Relaxed structures from a DFT study of Mo on Si's site at the Si core of the basal 90° Shockley partial in SiC (P63mc)

They can include metastable forms and reference structures, such as a clean host or a free molecule. Learned potentials proposed many of the starting structures, and made any amorphous part.

The defect in the dipole's cell (C448MoSi447, net moment 2 μB), relaxed in r2SCAN:
896
Lattice="19.5527 -20.1928 -1.5565 17.7566 20.1928 1.5522 0 0 12.3107" pbc="T T T"
Si 8.976 -2.387 -0.185
C 8.89 -5.505 -0.063
C 17.584 -17.963 -0.014
Si 19.375 -17.341 -0.009
C 19.457 -15.448 -0.011
Si 15.94 -14.794 -0.011
Si 21.246 -14.823 -0.011
C 15.97 -12.904 -0.011
C 21.284 -12.921 -0.013
Si 14.206 -12.274 -0.012
Si 19.512 -12.288 -0.012
Si 24.853 -12.311 -0.02
C 14.204 -10.401 -0.012
C 19.519 -10.396 -0.011
C 24.863 -10.4 -0.014
Si 12.428 -9.79 -0.014
Si 17.741 -9.765 -0.011
Si 23.081 -9.757 -0.012
Si 28.431 -9.761 -0.016
C 12.41 -7.917 -0.019
C 17.717 -7.873 -0.01
C 23.07 -7.847 -0.009
C 28.439 -7.833 -0.009
Si 8.883 -7.354 -0.035
Si 14.169 -7.283 -0.012
Si 19.485 -7.241 -0.009
Si 24.85 -7.202 -0.008
Si 30.233 -7.209 -0.014
C 14.127 -5.406 -0.009
C 19.43 -5.351 -0.007
C 24.816 -5.291 -0.001
C 30.258 -5.296 -0.014
Si 10.644 -4.887 -0.019
Si 5.411 -4.813 -0.022
Si 15.871 -4.748 -0.006
Si 21.194 -4.707 -0.008
Si 32.08 -4.688 -0.015
Si 26.6 -4.622 0.037
C 10.654 -3.056 -0.009
C 5.495 -2.926 -0.019
C 15.771 -2.857 0.001
C 21.077 -2.812 -0.009
C 32.162 -2.78 -0.024
Si 13.987 -2.254 0.003
Si 3.796 -2.238 0.01
Si 19.259 -2.198 -0.005
Si 24.62 -2.119 0.022
Si 30.364 -2.107 -0.004
C 13.784 -0.366 0.027
C 19.052 -0.312 -0.002
C 36.025 -0.3 -0.003
C 26.521 -2.689 0.112
C 4.061 -0.345 0.071
Si 5.937 0.243 0.122
Si 11.991 0.229 0.07
Si 27.167 0.536 0.374
Si 9.407 0.204 1.201
C 8.075 -3.028 1.362
Si 25.076 0.533 1.406
C 8.969 2.096 1.412
C 20.236 -17.979 1.533
C 22.122 -15.466 1.529
C 16.808 -15.431 1.527
Si 23.922 -14.851 1.521
Si 18.586 -14.807 1.527
C 13.326 -12.882 1.528
C 18.623 -12.912 1.527
C 23.954 -12.939 1.521
Si 16.856 -12.281 1.526
Si 22.178 -12.296 1.525
C 11.548 -10.41 1.526
C 16.859 -10.397 1.527
C 22.189 -10.395 1.527
C 27.538 -10.409 1.522
Si 9.772 -9.808 1.524
Si 15.083 -9.776 1.527
Si 20.406 -9.762 1.528
Si 25.758 -9.755 1.525
C 9.764 -7.944 1.511
C 15.06 -7.893 1.526
C 20.387 -7.863 1.53
C 25.758 -7.833 1.53
Si 11.528 -7.325 1.526
Si 16.821 -7.256 1.529
Si 22.161 -7.227 1.53
Si 27.545 -7.189 1.535
C 6.258 -5.457 1.515
C 11.508 -5.464 1.529
C 16.768 -5.371 1.532
C 22.11 -5.333 1.533
C 27.551 -5.268 1.547
Si 8.031 -4.878 1.457
Si 13.24 -4.787 1.529
Si 18.521 -4.726 1.532
Si 23.881 -4.678 1.536
Si 29.381 -4.658 1.537
C 2.897 -2.871 1.542
C 13.167 -2.896 1.541
C 18.407 -2.833 1.534
C 23.757 -2.784 1.542
Si 6.377 -2.358 1.525
Si 11.396 -2.311 1.526
Si 16.606 -2.216 1.541
Si 21.926 -2.176 1.536
Si 33.121 -2.171 1.525
C 21.687 -0.293 1.532
C 33.368 -0.279 1.501
Si 19.889 0.329 1.541
Si 35.169 0.338 1.524
Si 29.928 0.396 1.524
C 14.381 2.179 1.55
C 19.723 2.221 1.542
Si 5.186 2.797 1.544
Si 10.754 2.758 1.515
Si 16.153 2.822 1.546
Si 21.467 2.865 1.541
Si 31.86 2.895 1.544
C 5.251 4.698 1.535
C 10.689 4.661 1.53
C 16.067 4.713 1.542
C 21.395 4.749 1.545
C 31.922 4.781 1.543
Si 7.058 5.308 1.508
Si 12.47 5.317 1.539
Si 17.838 5.356 1.543
Si 28.426 5.459 1.549
C 7.078 7.23 1.526
C 12.444 7.228 1.54
C 17.798 7.251 1.543
C 23.118 7.282 1.547
C 28.425 7.323 1.543
Si 10.655 7.855 1.537
Si 16.013 7.871 1.542
Si 21.342 7.887 1.544
Si 26.65 7.915 1.548
C 10.658 9.774 1.54
C 16.007 9.766 1.543
C 21.329 9.765 1.542
C 26.643 9.775 1.538
Si 14.23 10.403 1.543
Si 19.558 10.396 1.543
Si 24.867 10.382 1.54
C 24.866 12.25 1.535
C 14.252 12.31 1.546
C 19.573 12.287 1.544
Si 16.042 12.931 1.546
Si 21.348 12.898 1.541
C 16.1 14.824 1.549
C 21.392 14.78 1.542
Si 17.897 15.451 1.55
C 29.451 -2.761 1.551
Si 27.652 -2.095 1.612
C 11.156 -0.421 1.592
C 1.354 -0.316 1.552
C 16.389 -0.331 1.558
Si 3.159 0.303 1.568
Si 14.569 0.285 1.583
C 3.359 2.195 1.551
C 30.085 2.29 1.559
C 24.91 2.385 1.553
Si 26.662 2.99 1.603
C 26.665 4.845 1.574
Si 23.147 5.403 1.552
C 18.019 17.347 1.558
Si 16.274 17.997 1.557
C 28.156 -0.241 1.738
C 6.75 -0.523 1.758
C 8.28 -0.527 2.471
Si 8.81 -2.358 2.905
Si 8.882 -7.341 3.045
C 8.879 -5.481 3.02
Si 10.618 -4.832 3.049
Si 24.671 -2.121 3.046
C 24.406 -0.238 3.004
C 30.823 -0.247 3.014
Si 7.944 2.72 2.971
C 7.956 4.643 3.026
C 17.579 -17.962 3.065
Si 19.371 -17.34 3.069
C 19.455 -15.447 3.066
Si 15.951 -14.78 3.067
Si 21.243 -14.822 3.066
C 15.977 -12.896 3.067
C 21.282 -12.92 3.064
Si 14.208 -12.276 3.068
Si 19.511 -12.288 3.066
Si 24.855 -12.312 3.058
C 14.206 -10.404 3.066
C 19.518 -10.396 3.067
C 24.865 -10.4 3.063
Si 12.431 -9.795 3.064
Si 17.74 -9.767 3.067
Si 23.082 -9.757 3.066
Si 28.432 -9.761 3.064
C 12.416 -7.927 3.059
C 17.716 -7.874 3.068
C 23.072 -7.846 3.068
C 28.44 -7.831 3.073
Si 14.171 -7.284 3.063
Si 19.484 -7.242 3.069
Si 24.854 -7.2 3.068
Si 30.235 -7.209 3.074
C 14.13 -5.407 3.064
C 19.428 -5.353 3.071
C 24.824 -5.29 3.07
C 30.262 -5.293 3.083
Si 5.412 -4.819 3.064
Si 15.871 -4.746 3.071
Si 21.19 -4.709 3.071
Si 32.088 -4.697 3.072
Si 26.614 -4.621 3.076
C 5.502 -2.941 3.072
C 10.576 -2.937 3.056
C 15.767 -2.853 3.078
C 21.068 -2.817 3.072
C 32.185 -2.801 3.076
C 26.561 -2.689 3.08
Si 3.793 -2.248 3.08
Si 13.978 -2.247 3.085
Si 19.255 -2.199 3.075
Si 30.413 -2.11 3.068
C 13.698 -0.365 3.14
C 3.98 -0.35 3.109
C 19.042 -0.315 3.074
C 36.008 -0.301 3.074
Si 5.771 0.241 3.145
Si 0.511 0.322 3.093
Si 17.244 0.312 3.086
Si 22.55 0.359 3.051
Si 32.568 0.362 3.051
C 6.073 2.132 3.067
C 11.663 2.121 3.086
C 17.069 2.205 3.082
C 22.353 2.246 3.082
C 32.714 2.257 3.076
C 27.528 2.376 3.15
Si 2.492 2.831 3.092
Si 13.453 2.783 3.089
Si 18.824 2.844 3.079
Si 24.07 2.928 3.102
Si 34.489 2.872 3.076
Si 29.278 3 3.093
C 13.377 4.682 3.08
C 18.74 4.731 3.081
C 24.03 4.799 3.102
C 29.3 4.852 3.083
Si 9.76 5.28 3.064
Si 15.157 5.336 3.082
Si 20.5 5.373 3.083
Si 25.782 5.443 3.108
Si 31.071 5.437 3.082
C 9.758 7.209 3.074
C 15.122 7.239 3.081
C 20.463 7.262 3.083
C 25.769 7.309 3.091
Si 7.978 7.863 3.069
Si 13.334 7.861 3.081
Si 18.683 7.878 3.081
Si 23.994 7.902 3.086
Si 29.31 7.919 3.082
C 13.332 9.767 3.082
C 18.672 9.765 3.081
C 23.983 9.769 3.08
Si 11.553 10.418 3.081
Si 16.899 10.4 3.082
Si 22.211 10.39 3.081
C 11.569 12.341 3.085
C 16.92 12.298 3.084
C 22.218 12.27 3.08
Si 18.701 12.918 3.084
Si 23.991 12.867 3.073
Si 13.367 12.952 3.083
C 18.757 14.807 3.086
C 13.412 14.853 3.083
Si 20.543 15.427 3.084
Si 15.225 15.469 3.086
C 15.333 17.368 3.087
Si 18.921 17.98 3.096
Si 11.82 0.22 3.187
Si 27.878 0.563 3.445
Si 8.342 0.214 4.293
C 8.061 -3.008 4.496
Si 29.973 0.543 4.472
C 8.798 2.082 4.502
C 20.238 -17.976 4.605
C 22.122 -15.463 4.603
C 16.807 -15.432 4.606
Si 18.586 -14.808 4.607
Si 23.922 -14.849 4.596
C 13.323 -12.888 4.607
C 18.623 -12.912 4.606
C 23.954 -12.938 4.596
Si 16.857 -12.28 4.606
Si 22.178 -12.295 4.602
C 11.549 -10.411 4.603
C 16.858 -10.397 4.606
C 22.189 -10.395 4.604
C 27.537 -10.41 4.599
Si 9.772 -9.809 4.599
Si 15.083 -9.774 4.605
Si 20.407 -9.761 4.605
Si 25.758 -9.755 4.603
C 9.765 -7.946 4.584
C 15.06 -7.891 4.604
C 20.388 -7.861 4.607
C 25.757 -7.831 4.608
Si 11.527 -7.323 4.589
Si 16.82 -7.256 4.606
Si 22.164 -7.224 4.607
Si 27.541 -7.18 4.613
C 6.259 -5.463 4.597
C 11.506 -5.459 4.582
C 16.767 -5.371 4.609
C 22.117 -5.327 4.608
C 27.529 -5.244 4.625
Si 8.022 -4.869 4.556
Si 13.246 -4.798 4.603
Si 18.52 -4.726 4.61
Si 23.893 -4.67 4.606
Si 29.337 -4.607 4.603
C 2.899 -2.866 4.619
C 13.181 -2.918 4.613
C 18.405 -2.834 4.614
C 23.793 -2.768 4.597
C 29.334 -2.632 4.583
Si 11.415 -2.364 4.626
Si 6.381 -2.299 4.608
Si 16.607 -2.217 4.617
Si 21.939 -2.174 4.602
Si 33.132 -2.173 4.606
C 1.369 -0.316 4.639
C 16.403 -0.331 4.624
C 21.689 -0.293 4.581
C 33.367 -0.28 4.605
Si 14.594 0.287 4.64
Si 19.888 0.328 4.603
Si 35.167 0.339 4.616
Si 25.118 0.386 4.602
C 3.373 2.189 4.633
C 14.397 2.181 4.623
C 19.718 2.22 4.617
C 24.958 2.283 4.634
C 30.143 2.393 4.621
Si 10.684 2.685 4.598
Si 5.206 2.782 4.627
Si 16.16 2.825 4.621
Si 21.461 2.865 4.618
Si 31.894 2.939 4.617
C 10.656 4.62 4.61
C 5.259 4.688 4.615
C 16.072 4.715 4.62
C 21.393 4.75 4.622
C 31.942 4.81 4.619
Si 7.065 5.295 4.587
Si 12.453 5.296 4.616
Si 17.84 5.357 4.62
Si 23.14 5.415 4.628
Si 28.426 5.448 4.631
C 7.081 7.222 4.604
C 12.436 7.216 4.617
C 17.799 7.252 4.62
C 23.114 7.289 4.625
C 28.425 7.316 4.623
Si 10.653 7.854 4.614
Si 16.014 7.871 4.62
Si 21.339 7.89 4.622
Si 26.651 7.913 4.627
C 10.657 9.772 4.618
C 16.008 9.766 4.62
C 21.327 9.766 4.62
C 26.643 9.773 4.616
Si 14.23 10.405 4.62
Si 19.558 10.396 4.621
Si 24.868 10.383 4.617
C 14.252 12.312 4.621
C 19.572 12.286 4.622
C 24.867 12.254 4.612
Si 16.042 12.931 4.622
Si 21.348 12.897 4.62
C 16.098 14.826 4.624
C 21.392 14.778 4.621
Si 17.895 15.452 4.625
C 18.01 17.35 4.631
Si 16.258 17.996 4.628
Si 27.369 -2.066 4.671
C 6.598 -0.403 4.687
Si 3.187 0.298 4.665
Si 26.67 2.97 4.678
C 26.663 4.831 4.65
C 11.025 -0.534 4.836
C 26.895 -0.233 4.802
C 9.484 -0.555 5.513
Si 8.976 -2.387 5.97
C 17.59 -17.959 6.14
Si 19.379 -17.338 6.145
C 19.46 -15.446 6.144
Si 15.942 -14.791 6.144
Si 21.247 -14.822 6.143
C 15.971 -12.902 6.144
C 21.285 -12.92 6.142
Si 14.206 -12.274 6.144
Si 19.513 -12.286 6.143
Si 24.853 -12.311 6.135
C 14.204 -10.401 6.143
C 19.519 -10.395 6.144
C 24.863 -10.4 6.14
Si 12.428 -9.79 6.142
Si 17.741 -9.765 6.144
Si 23.081 -9.757 6.143
Si 28.431 -9.762 6.138
C 12.41 -7.917 6.136
C 17.717 -7.872 6.145
C 23.07 -7.847 6.146
C 28.439 -7.834 6.146
Si 8.883 -7.354 6.12
Si 14.169 -7.283 6.143
Si 19.485 -7.241 6.146
Si 24.851 -7.202 6.146
Si 30.235 -7.214 6.132
C 8.89 -5.505 6.092
C 14.127 -5.406 6.147
C 19.43 -5.351 6.148
C 30.262 -5.305 6.122
Si 10.644 -4.887 6.136
Si 5.411 -4.813 6.134
Si 15.871 -4.748 6.149
Si 21.194 -4.707 6.147
Si 32.082 -4.69 6.143
C 10.654 -3.056 6.146
C 5.495 -2.927 6.136
C 21.078 -2.812 6.145
C 32.164 -2.781 6.138
Si 30.369 -2.106 6.096
C 24.231 -0.261 6.105
C 36.026 -0.301 6.144
C 30.645 -0.216 6.077
Si 22.487 0.351 6.131
Si 32.506 0.375 6.124
C 11.689 2.122 6.141
Si 7.955 2.723 6.09
C 7.96 4.646 6.125
Si 9.76 5.283 6.144
Si 7.978 7.863 6.146
C 24.817 -5.29 6.151
Si 26.603 -4.624 6.183
C 15.771 -2.857 6.156
C 26.526 -2.687 6.233
Si 13.987 -2.254 6.159
Si 3.796 -2.238 6.165
Si 19.26 -2.198 6.15
Si 24.622 -2.118 6.163
C 13.784 -0.366 6.183
C 4.061 -0.345 6.226
C 19.052 -0.313 6.153
Si 11.991 0.229 6.226
Si 0.51 0.325 6.164
Si 17.238 0.311 6.166
C 6.103 2.141 6.183
C 17.067 2.204 6.163
C 22.345 2.245 6.153
C 27.518 2.349 6.23
C 32.703 2.26 6.154
Si 2.49 2.835 6.166
Si 13.465 2.795 6.153
Si 18.824 2.841 6.159
Si 24.066 2.931 6.156
Si 34.487 2.87 6.158
Si 29.27 2.951 6.175
C 13.382 4.689 6.155
C 18.74 4.729 6.16
C 24.028 4.801 6.16
C 29.293 4.823 6.167
Si 15.16 5.339 6.157
Si 20.5 5.372 6.161
Si 25.783 5.44 6.182
Si 31.064 5.427 6.159
C 9.759 7.211 6.152
C 15.124 7.24 6.158
C 20.463 7.261 6.161
C 25.769 7.307 6.168
Si 13.335 7.859 6.155
Si 18.683 7.878 6.16
Si 23.994 7.901 6.163
Si 29.31 7.92 6.16
C 13.335 9.764 6.157
C 18.672 9.765 6.16
C 23.984 9.768 6.157
Si 11.556 10.412 6.157
Si 16.899 10.399 6.16
Si 22.211 10.389 6.158
C 11.576 12.326 6.159
C 16.92 12.298 6.161
C 22.218 12.269 6.157
Si 13.37 12.948 6.162
Si 18.701 12.918 6.16
Si 23.992 12.865 6.152
C 13.419 14.849 6.165
C 18.757 14.809 6.162
Si 20.543 15.43 6.162
Si 15.228 15.467 6.164
C 15.341 17.366 6.168
Si 18.923 17.981 6.172
Si 5.937 0.243 6.277
Si 27.178 0.53 6.533
Si 9.407 0.204 7.357
C 8.074 -3.028 7.518
C 29.347 -2.824 7.549
Si 8.03 -4.878 7.612
C 33.388 -0.269 7.648
Si 25.079 0.529 7.564
C 8.969 2.096 7.568
C 20.239 -17.977 7.688
C 22.123 -15.465 7.684
C 16.815 -15.423 7.682
Si 23.922 -14.851 7.676
Si 18.59 -14.803 7.682
C 13.326 -12.881 7.683
C 18.626 -12.908 7.682
C 23.954 -12.939 7.676
Si 16.857 -12.279 7.682
Si 22.179 -12.295 7.68
C 11.548 -10.411 7.682
C 16.859 -10.397 7.682
C 22.189 -10.395 7.682
C 27.538 -10.408 7.678
Si 9.772 -9.808 7.679
Si 15.083 -9.776 7.682
Si 20.406 -9.762 7.683
Si 25.756 -9.758 7.68
C 9.764 -7.944 7.666
C 15.061 -7.893 7.681
C 20.386 -7.863 7.685
C 25.753 -7.839 7.685
Si 11.528 -7.325 7.681
Si 16.821 -7.256 7.684
Si 22.161 -7.227 7.685
Si 27.537 -7.198 7.688
C 6.258 -5.457 7.67
C 11.508 -5.464 7.684
C 16.768 -5.371 7.687
C 22.11 -5.333 7.687
C 27.533 -5.286 7.699
Si 13.24 -4.787 7.685
Si 18.522 -4.726 7.687
Si 23.882 -4.678 7.689
Si 29.352 -4.687 7.652
C 2.896 -2.871 7.696
C 13.167 -2.896 7.697
C 18.408 -2.833 7.69
C 23.763 -2.784 7.69
Si 6.376 -2.358 7.681
Si 11.396 -2.311 7.681
Si 16.607 -2.216 7.697
Si 21.929 -2.176 7.689
Si 33.156 -2.158 7.668
Si 27.61 -2.102 7.739
C 11.156 -0.421 7.747
C 1.353 -0.315 7.705
C 16.389 -0.331 7.714
C 21.688 -0.293 7.686
Si 3.159 0.303 7.722
Si 14.569 0.285 7.738
Si 19.89 0.328 7.696
Si 35.181 0.343 7.675
Si 29.944 0.401 7.683
C 3.359 2.195 7.705
C 14.381 2.179 7.705
C 19.723 2.22 7.697
C 30.086 2.3 7.709
C 24.913 2.382 7.708
Si 5.186 2.797 7.699
Si 10.753 2.758 7.67
Si 16.153 2.822 7.701
Si 21.468 2.865 7.696
Si 31.864 2.9 7.699
C 5.251 4.698 7.69
C 10.689 4.661 7.686
C 16.067 4.713 7.698
C 21.395 4.749 7.701
C 26.666 4.842 7.73
C 31.924 4.785 7.698
Si 7.058 5.308 7.663
Si 12.47 5.317 7.694
Si 17.838 5.356 7.698
Si 23.147 5.402 7.707
Si 28.427 5.457 7.704
C 7.078 7.23 7.682
C 12.444 7.228 7.695
C 17.798 7.251 7.698
C 23.118 7.281 7.703
C 28.426 7.322 7.698
Si 10.655 7.855 7.693
Si 16.013 7.871 7.698
Si 21.342 7.887 7.7
Si 26.651 7.914 7.704
C 10.658 9.774 7.697
C 16.007 9.765 7.699
C 21.329 9.764 7.698
C 26.643 9.775 7.694
Si 14.23 10.403 7.698
Si 19.558 10.396 7.698
Si 24.867 10.382 7.695
C 24.866 12.249 7.69
C 14.252 12.309 7.7
C 19.573 12.287 7.699
Si 16.042 12.93 7.7
Si 21.348 12.898 7.697
C 16.1 14.824 7.701
C 21.392 14.78 7.697
Si 17.897 15.45 7.702
C 18.019 17.346 7.705
Si 16.275 17.997 7.7
Si 26.666 2.986 7.761
C 6.749 -0.523 7.913
C 28.168 -0.256 7.905
C 8.28 -0.527 8.627
Si 8.81 -2.358 9.061
Si 7.944 2.72 9.127
C 17.586 -17.958 9.222
Si 19.375 -17.338 9.225
C 19.457 -15.445 9.222
Si 15.953 -14.778 9.222
Si 21.245 -14.821 9.221
C 15.978 -12.894 9.222
C 21.283 -12.92 9.22
Si 14.208 -12.276 9.223
Si 19.512 -12.286 9.222
Si 24.855 -12.313 9.213
C 14.206 -10.404 9.222
C 19.519 -10.395 9.222
C 24.864 -10.402 9.219
Si 12.431 -9.795 9.22
Si 17.74 -9.766 9.222
Si 23.081 -9.758 9.221
Si 28.432 -9.759 9.219
C 12.416 -7.927 9.215
C 17.716 -7.874 9.223
C 23.07 -7.848 9.223
C 28.439 -7.826 9.229
Si 8.882 -7.341 9.2
Si 14.171 -7.284 9.218
Si 19.484 -7.242 9.224
Si 24.85 -7.204 9.224
Si 30.232 -7.193 9.231
C 8.879 -5.481 9.175
C 14.131 -5.406 9.219
C 19.429 -5.353 9.226
C 24.82 -5.294 9.225
C 30.254 -5.245 9.238
Si 5.412 -4.819 9.22
Si 10.618 -4.832 9.204
Si 15.871 -4.746 9.226
Si 21.192 -4.709 9.226
Si 32.111 -4.685 9.227
Si 26.607 -4.63 9.232
C 5.5 -2.941 9.228
C 10.576 -2.937 9.211
C 15.768 -2.853 9.233
C 21.072 -2.817 9.227
C 32.313 -2.808 9.227
C 26.551 -2.695 9.236
Si 3.791 -2.248 9.235
Si 13.978 -2.247 9.241
Si 19.257 -2.199 9.23
Mo 30.343 -2.17 9.228
Si 24.666 -2.124 9.201
C 19.042 -0.315 9.228
C 36.014 -0.297 9.23
C 24.404 -0.24 9.159
C 30.883 -0.158 9.166
Si 0.514 0.323 9.248
Si 17.244 0.312 9.241
Si 22.549 0.359 9.206
Si 32.612 0.393 9.206
C 6.072 2.132 9.222
C 11.663 2.121 9.241
C 17.069 2.205 9.237
C 22.353 2.246 9.237
C 32.733 2.279 9.232
Si 2.493 2.832 9.248
Si 13.453 2.783 9.245
Si 18.824 2.844 9.234
Si 34.501 2.884 9.231
Si 29.28 2.999 9.249
C 7.956 4.643 9.181
C 13.377 4.682 9.236
C 18.74 4.731 9.236
C 29.301 4.851 9.239
Si 9.76 5.28 9.22
Si 15.157 5.336 9.237
Si 20.5 5.373 9.238
Si 31.071 5.438 9.237
C 9.758 7.209 9.23
C 15.122 7.24 9.237
C 20.463 7.262 9.238
C 25.77 7.309 9.246
Si 7.978 7.863 9.225
Si 13.333 7.862 9.236
Si 18.683 7.878 9.237
Si 23.994 7.902 9.241
Si 29.31 7.918 9.238
C 13.331 9.77 9.238
C 18.672 9.766 9.237
C 23.983 9.769 9.235
Si 11.552 10.422 9.237
Si 16.899 10.4 9.237
Si 22.211 10.39 9.236
C 11.567 12.35 9.241
C 16.92 12.299 9.239
C 22.217 12.27 9.235
Si 18.701 12.919 9.239
Si 23.991 12.867 9.229
Si 13.368 12.953 9.237
C 18.757 14.808 9.241
C 13.416 14.851 9.235
Si 20.542 15.428 9.239
Si 15.229 15.472 9.238
C 15.359 17.369 9.231
Si 18.92 17.981 9.248
C 13.698 -0.365 9.295
C 3.978 -0.349 9.265
Si 5.77 0.241 9.301
Si 11.82 0.22 9.342
C 27.531 2.368 9.306
Si 24.07 2.927 9.257
C 24.03 4.799 9.256
Si 25.783 5.442 9.263
Si 27.886 0.553 9.607
Si 8.342 0.214 10.448
Si 29.988 0.545 10.625
C 9.765 -7.946 10.739
Si 11.527 -7.323 10.744
C 11.506 -5.459 10.737
Si 8.022 -4.869 10.711
C 8.06 -3.007 10.651
C 21.688 -0.294 10.736
C 8.798 2.082 10.658
Si 7.065 5.295 10.743
C 20.238 -17.976 10.763
C 22.122 -15.463 10.759
C 16.807 -15.432 10.761
Si 18.586 -14.808 10.762
Si 23.921 -14.849 10.752
C 13.322 -12.888 10.762
C 18.623 -12.912 10.761
C 23.954 -12.939 10.752
Si 16.857 -12.28 10.762
Si 22.178 -12.295 10.758
C 11.549 -10.411 10.758
C 16.859 -10.397 10.762
C 22.189 -10.395 10.76
C 27.537 -10.409 10.754
Si 9.772 -9.809 10.754
Si 15.083 -9.774 10.76
Si 20.407 -9.761 10.761
Si 25.756 -9.757 10.758
C 15.06 -7.891 10.76
C 20.388 -7.861 10.763
C 25.752 -7.836 10.763
Si 16.821 -7.256 10.762
Si 22.164 -7.225 10.763
Si 27.533 -7.186 10.77
C 6.259 -5.463 10.752
C 16.768 -5.371 10.765
C 22.117 -5.327 10.765
C 27.511 -5.26 10.785
Si 13.246 -4.798 10.759
Si 18.521 -4.726 10.765
Si 23.893 -4.672 10.764
Si 29.305 -4.618 10.798
C 2.898 -2.865 10.776
C 13.181 -2.918 10.768
C 18.406 -2.834 10.769
C 23.796 -2.769 10.758
Si 11.415 -2.364 10.781
Si 6.38 -2.299 10.764
Si 16.608 -2.217 10.772
Si 21.94 -2.174 10.76
Si 33.166 -2.16 10.77
C 6.597 -0.403 10.842
C 1.368 -0.315 10.796
C 16.403 -0.331 10.779
C 33.386 -0.27 10.767
Si 3.186 0.299 10.822
Si 14.594 0.287 10.796
Si 19.888 0.328 10.758
Si 35.178 0.344 10.775
Si 25.113 0.386 10.758
C 3.373 2.189 10.79
C 14.397 2.181 10.778
C 19.718 2.22 10.772
C 24.957 2.284 10.789
C 30.144 2.399 10.782
Si 10.684 2.685 10.754
Si 5.206 2.783 10.783
Si 16.161 2.825 10.776
Si 21.461 2.865 10.773
Si 31.897 2.942 10.773
Si 26.67 2.969 10.831
C 10.656 4.621 10.765
C 5.258 4.688 10.77
C 16.072 4.715 10.775
C 21.393 4.75 10.777
C 26.663 4.83 10.805
C 31.943 4.813 10.775
Si 12.453 5.297 10.771
Si 17.84 5.357 10.775
Si 23.14 5.415 10.783
Si 28.426 5.447 10.787
C 7.081 7.222 10.759
C 12.436 7.217 10.773
C 17.799 7.252 10.776
C 23.114 7.289 10.78
C 28.426 7.315 10.779
Si 10.653 7.856 10.769
Si 16.014 7.872 10.775
Si 21.339 7.89 10.777
Si 26.651 7.913 10.782
C 10.657 9.775 10.773
C 16.007 9.767 10.776
C 21.327 9.767 10.775
C 26.643 9.773 10.771
Si 14.23 10.407 10.775
Si 19.557 10.397 10.776
Si 24.868 10.383 10.772
C 14.252 12.314 10.777
C 19.572 12.287 10.777
C 24.867 12.254 10.767
Si 16.042 12.933 10.778
Si 21.347 12.897 10.775
C 16.098 14.829 10.779
C 21.391 14.779 10.776
Si 17.896 15.453 10.781
C 18.016 17.351 10.787
Si 16.268 17.998 10.784
C 29.213 -2.678 10.892
Si 27.329 -2.072 10.858
C 11.025 -0.534 10.991
C 26.887 -0.233 10.959
C 9.484 -0.555 11.668
C 30.648 -0.217 12.237
Si 7.955 2.723 12.245
C 24.227 -0.262 12.262
Si 0.51 0.325 12.324
Si 17.238 0.311 12.322
Si 22.484 0.35 12.287
Si 32.506 0.374 12.28
C 6.103 2.141 12.338
C 11.689 2.122 12.297
C 17.067 2.204 12.318
C 22.344 2.246 12.308
C 32.703 2.259 12.311
Si 2.49 2.835 12.322
Si 13.465 2.795 12.308
Si 18.824 2.841 12.314
Si 24.064 2.933 12.311
Si 29.269 2.95 12.333
Si 34.486 2.87 12.313
C 7.96 4.646 12.28
C 13.382 4.689 12.311
C 18.74 4.729 12.315
C 24.027 4.801 12.315
C 29.293 4.822 12.326
Si 9.76 5.284 12.299
Si 15.16 5.34 12.312
Si 20.5 5.372 12.316
Si 25.783 5.44 12.336
Si 31.064 5.427 12.315
C 9.759 7.212 12.307
C 15.123 7.242 12.313
C 20.463 7.261 12.316
C 25.769 7.308 12.323
Si 7.978 7.864 12.301
Si 13.334 7.861 12.311
Si 18.683 7.878 12.315
Si 23.994 7.902 12.318
Si 29.31 7.92 12.315
C 13.333 9.768 12.312
C 18.672 9.765 12.315
C 23.983 9.769 12.312
Si 11.554 10.418 12.312
Si 16.899 10.4 12.315
Si 22.211 10.389 12.314
C 11.572 12.34 12.316
C 16.919 12.299 12.316
C 22.218 12.269 12.313
Si 18.701 12.919 12.316
Si 23.992 12.865 12.308
Si 13.371 12.951 12.319
C 13.421 14.849 12.324
C 18.757 14.81 12.319
Si 20.543 15.43 12.318
Si 15.232 15.471 12.323
C 15.365 17.367 12.334
Si 18.922 17.981 12.33
C 27.515 2.352 12.384
